Relaxed structures: Fm-3m PbF2(111) on F-43m CdS(111)B

4 cells of PbF2(111) on 4 of CdS(111)B, with [1-10] along [10-1]; the film is strained by −0.5% and −0.5% in the plane and +0.7% along its normal. The learned potential PET-MAD placed the film on the substrate, for up to three pairs of terminations. DFT then relaxed up to 6 Å on each side of the interface, with the rest of the substrate held and the rest of the film rigid, and the same atoms of each slab alone.

The interface (28 Cd, 48 F, 24 Pb and 28 S atoms), relaxed in r2SCAN+rVV10:
128
Lattice="8.2902 0 0 4.1451 7.1795 0 0 0 57.6" pbc="T T F"
S 10.371 6.006 7.256
Cd 8.521 7.064 8.744
Cd 12.242 7.075 8.718
Cd 10.392 3.829 8.774
S 2.086 1.2 9.349
Cd 6.23 3.583 9.736
S 6.229 1.185 9.918
S 4.175 4.809 9.934
S 8.309 4.791 9.914
Cd 2.068 1.193 12.034
Cd 6.221 1.194 12.435
Cd 4.141 4.786 12.444
Cd 8.293 4.792 12.43
S 4.145 2.393 13.178
S 8.29 2.393 13.178
S 6.218 5.983 13.178
S 10.363 5.983 13.178
Cd 4.145 2.393 15.716
Cd 8.29 2.393 15.716
Cd 6.218 5.983 15.716
Cd 10.363 5.983 15.716
S 0 0 16.562
S 4.145 0 16.562
S 2.073 3.59 16.562
S 6.218 3.59 16.562
Cd 0 0 19.101
Cd 4.145 0 19.101
Cd 2.073 3.59 19.101
Cd 6.218 3.59 19.101
S 2.072 1.197 19.947
S 6.218 1.197 19.947
S 4.145 4.786 19.947
S 8.29 4.786 19.947
Cd 2.072 1.197 22.485
Cd 6.218 1.197 22.485
Cd 4.145 4.786 22.485
Cd 8.29 4.786 22.485
S 4.145 2.393 23.331
S 8.29 2.393 23.331
S 6.218 5.983 23.331
S 10.363 5.983 23.331
Cd 4.112 2.428 25.86
Cd 8.311 2.416 25.861
Cd 10.358 5.938 25.881
Cd 6.217 5.968 25.858
S 4.135 0.018 26.638
S 8.292 0.006 26.647
S 6.212 3.578 26.661
S 2.062 3.568 26.834
Cd 8.275 7.171 29.141
Cd 6.21 3.563 29.189
Cd 4.137 7.154 29.152
Cd 10.315 3.581 29.402
F 2.051 1.094 29.5
S 6.216 1.17 30.107
S 4.201 4.829 30.12
S 8.175 4.869 30.125
F 1.999 3.073 31.65
Pb 10.339 5.572 32.508
Pb 4.116 2.055 32.58
Pb 8.259 2.092 32.58
Pb 5.958 5.513 32.677
F 3.992 6.888 33.079
F 6.176 3.111 33.206
F 2.214 0.809 33.361
F 3.89 4.302 33.434
F 8.445 4.428 33.462
F 5.319 0.308 33.565
F 8.296 1.999 34.937
F 4.019 2.068 35.036
F 6.157 5.59 35
F 10.342 5.539 35.129
Pb 2.014 0.801 35.9
Pb 6.123 0.757 35.875
Pb 8.242 4.378 35.919
Pb 4.075 4.384 35.974
F 2.018 3.194 36.785
F 6.163 3.194 36.785
F 4.09 6.784 36.785
F 8.236 6.784 36.785
F 2.018 0.801 38.482
F 6.163 0.801 38.482
F 4.09 4.391 38.482
F 8.236 4.391 38.482
Pb 2.018 3.194 39.346
Pb 6.163 3.194 39.346
Pb 4.09 6.784 39.346
Pb 8.236 6.784 39.346
F 4.09 1.997 40.211
F 8.236 1.997 40.211
F 6.163 5.587 40.211
F 10.308 5.587 40.211
F 2.018 3.194 41.908
F 6.163 3.194 41.908
F 4.09 6.784 41.908
F 8.236 6.784 41.908
Pb 4.091 1.997 42.772
Pb 8.236 1.997 42.772
Pb 6.163 5.587 42.772
Pb 10.308 5.587 42.772
F 2.018 0.801 43.636
F 6.163 0.801 43.636
F 4.09 4.391 43.636
F 8.236 4.391 43.636
F 4.091 1.997 45.334
F 8.236 1.997 45.334
F 6.163 5.587 45.334
F 10.308 5.587 45.334
Pb 2.015 0.804 46.216
Pb 6.16 0.804 46.216
Pb 4.087 4.394 46.216
Pb 8.232 4.394 46.216
F 2.019 3.197 47.149
F 6.164 3.197 47.149
F 4.092 6.787 47.149
F 8.237 6.787 47.149
F 2.017 0.805 48.688
F 6.162 0.805 48.688
F 4.09 4.395 48.688
F 8.235 4.395 48.688
Pb 2.013 3.198 49.625
Pb 6.158 3.198 49.625
Pb 4.085 6.788 49.625
Pb 8.23 6.788 49.625
F 4.091 2.003 50.317
F 8.236 2.003 50.317
F 6.163 5.593 50.317
F 10.308 5.593 50.317

The strained slab of Fm-3m PbF2(111) alone (48 F and 24 Pb atoms), relaxed in r2SCAN+rVV10:
72
Lattice="8.2902 0 0 4.1451 7.1795 0 0 0 32" pbc="T T F"
F 4.133 2.38 6.792
F 8.284 2.384 6.787
F 6.211 5.969 6.779
F 10.357 5.972 6.796
Pb 6.203 3.574 7.458
Pb 10.353 3.576 7.468
Pb 8.28 7.167 7.471
Pb 12.428 7.17 7.473
F 2.069 1.187 8.387
F 6.208 1.187 8.387
F 4.134 4.77 8.389
F 8.277 4.767 8.393
F 6.204 3.577 9.909
F 10.355 3.58 9.917
F 8.28 7.159 9.92
F 12.427 7.168 9.926
Pb 2.067 1.185 10.85
Pb 6.207 1.183 10.851
Pb 4.136 4.774 10.854
Pb 8.281 4.769 10.856
F 4.14 2.379 11.724
F 8.285 2.379 11.724
F 6.212 5.968 11.724
F 10.357 5.968 11.724
F 2.067 1.182 13.422
F 6.212 1.182 13.422
F 4.14 4.772 13.422
F 8.285 4.772 13.422
Pb 4.14 2.379 14.286
Pb 8.285 2.379 14.286
Pb 6.212 5.968 14.286
Pb 10.357 5.968 14.286
F 2.067 3.575 15.15
F 6.212 3.575 15.15
F 4.14 7.165 15.15
F 8.285 7.165 15.15
F 4.14 2.379 16.848
F 8.285 2.379 16.848
F 6.212 5.968 16.848
F 10.357 5.968 16.848
Pb 2.067 3.575 17.712
Pb 6.212 3.575 17.712
Pb 4.14 7.165 17.712
Pb 8.285 7.165 17.712
F 2.067 1.182 18.576
F 6.212 1.182 18.576
F 4.14 4.772 18.576
F 8.285 4.772 18.576
F 2.067 3.575 20.274
F 6.212 3.575 20.274
F 4.14 7.165 20.274
F 8.285 7.165 20.274
Pb 2.064 1.179 21.156
Pb 6.209 1.179 21.156
Pb 4.136 4.769 21.156
Pb 8.282 4.769 21.156
F 4.141 2.375 22.089
F 8.286 2.375 22.089
F 6.213 5.965 22.089
F 10.358 5.965 22.089
F 2.067 1.177 23.628
F 6.212 1.177 23.628
F 4.139 4.767 23.628
F 8.284 4.767 23.628
Pb 4.135 2.374 24.565
Pb 8.28 2.374 24.565
Pb 6.207 5.964 24.565
Pb 10.352 5.964 24.565
F 2.067 3.569 25.257
F 6.212 3.569 25.257
F 4.14 7.159 25.257
F 8.285 7.159 25.257

The interface (28 Cd, 48 F, 24 Pb and 28 S atoms), relaxed in r2SCAN+rVV10:
128
Lattice="8.2902 0 0 4.1451 7.1795 0 0 0 56" pbc="T T F"
Cd 8.303 2.574 7.205
Cd 6.391 5.914 7.205
Cd 10.241 5.922 7.207
S 0.025 0.014 7.335
S 4.167 0.237 7.302
S 2.272 3.5 7.296
S 6.047 3.499 7.291
Cd 4.156 0.038 9.831
Cd 2.108 3.583 9.824
Cd 6.196 3.582 9.821
Cd 0.013 0.009 9.906
S 2.083 1.206 10.722
S 6.23 1.205 10.721
S 4.154 4.795 10.721
S 8.297 4.792 10.679
Cd 2.072 1.197 13.24
Cd 6.218 1.197 13.24
Cd 4.145 4.786 13.24
Cd 8.29 4.786 13.24
S 4.145 2.393 14.086
S 8.29 2.393 14.086
S 6.218 5.983 14.086
S 10.363 5.983 14.086
Cd 4.145 2.393 16.624
Cd 8.29 2.393 16.624
Cd 6.218 5.983 16.624
Cd 10.363 5.983 16.624
S 0 0 17.47
S 4.145 0 17.47
S 2.073 3.59 17.47
S 6.218 3.59 17.47
Cd 0 0 20.009
Cd 4.145 0 20.009
Cd 2.073 3.59 20.009
Cd 6.218 3.59 20.009
S 2.072 1.197 20.855
S 6.218 1.197 20.855
S 4.145 4.786 20.855
S 8.29 4.786 20.855
Cd 2.072 1.197 23.393
Cd 6.218 1.197 23.393
Cd 4.145 4.786 23.393
Cd 8.29 4.786 23.393
S 8.289 2.388 24.197
S 6.213 5.984 24.197
S 10.365 5.984 24.196
S 4.143 2.392 24.331
Cd 8.295 2.282 26.71
Cd 6.127 6.04 26.71
Cd 10.455 6.034 26.71
Cd 4.149 2.393 26.917
S 6.282 3.625 27.636
S 10.302 3.622 27.635
S 8.29 7.108 27.636
S 4.143 7.176 27.724
Cd 8.289 4.782 28.83
F 8.287 2.657 30.084
F 6.449 5.842 30.082
F 10.105 5.831 30.073
F 4.139 2.385 30.271
Pb 4.145 7.174 30.693
Pb 4.138 0.079 31.008
Pb 2.142 3.538 31.006
Pb 6.139 3.542 31.005
F 1.946 1.121 31.767
F 6.328 1.12 31.765
F 4.137 4.913 31.767
F 8.283 4.775 31.862
F 4.137 0.012 33.483
F 2.081 3.571 33.482
F 6.19 3.57 33.481
F 12.428 7.17 33.542
Pb 8.28 4.777 34.329
Pb 2.036 1.171 34.364
Pb 6.238 1.171 34.361
Pb 4.137 4.81 34.361
F 4.136 2.383 35.22
F 8.281 2.383 35.22
F 6.208 5.973 35.22
F 10.353 5.973 35.22
F 2.063 1.187 36.918
F 6.208 1.187 36.918
F 4.136 4.776 36.918
F 8.281 4.776 36.918
Pb 4.136 2.383 37.782
Pb 8.281 2.383 37.782
Pb 6.208 5.973 37.782
Pb 10.353 5.973 37.782
F 6.208 3.58 38.646
F 10.353 3.58 38.646
F 8.281 7.17 38.646
F 12.426 7.17 38.646
F 4.136 2.383 40.344
F 8.281 2.383 40.344
F 6.208 5.973 40.344
F 10.353 5.973 40.344
Pb 6.208 3.58 41.208
Pb 10.353 3.58 41.208
Pb 8.281 7.17 41.208
Pb 12.426 7.17 41.208
F 2.063 1.187 42.072
F 6.208 1.187 42.072
F 4.136 4.776 42.072
F 8.281 4.776 42.072
F 6.208 3.58 43.77
F 10.353 3.58 43.77
F 8.281 7.17 43.77
F 12.426 7.17 43.77
Pb 2.06 1.183 44.652
Pb 6.205 1.183 44.652
Pb 4.133 4.773 44.652
Pb 8.278 4.773 44.652
F 4.137 2.38 45.585
F 8.282 2.38 45.585
F 6.21 5.97 45.585
F 10.354 5.97 45.585
F 2.063 1.182 47.124
F 6.208 1.182 47.124
F 4.135 4.772 47.124
F 8.28 4.772 47.124
Pb 4.131 2.379 48.061
Pb 8.276 2.379 48.061
Pb 6.203 5.969 48.061
Pb 10.348 5.969 48.061
F 2.063 3.574 48.753
F 6.208 3.574 48.753
F 4.136 7.163 48.753
F 8.281 7.163 48.753
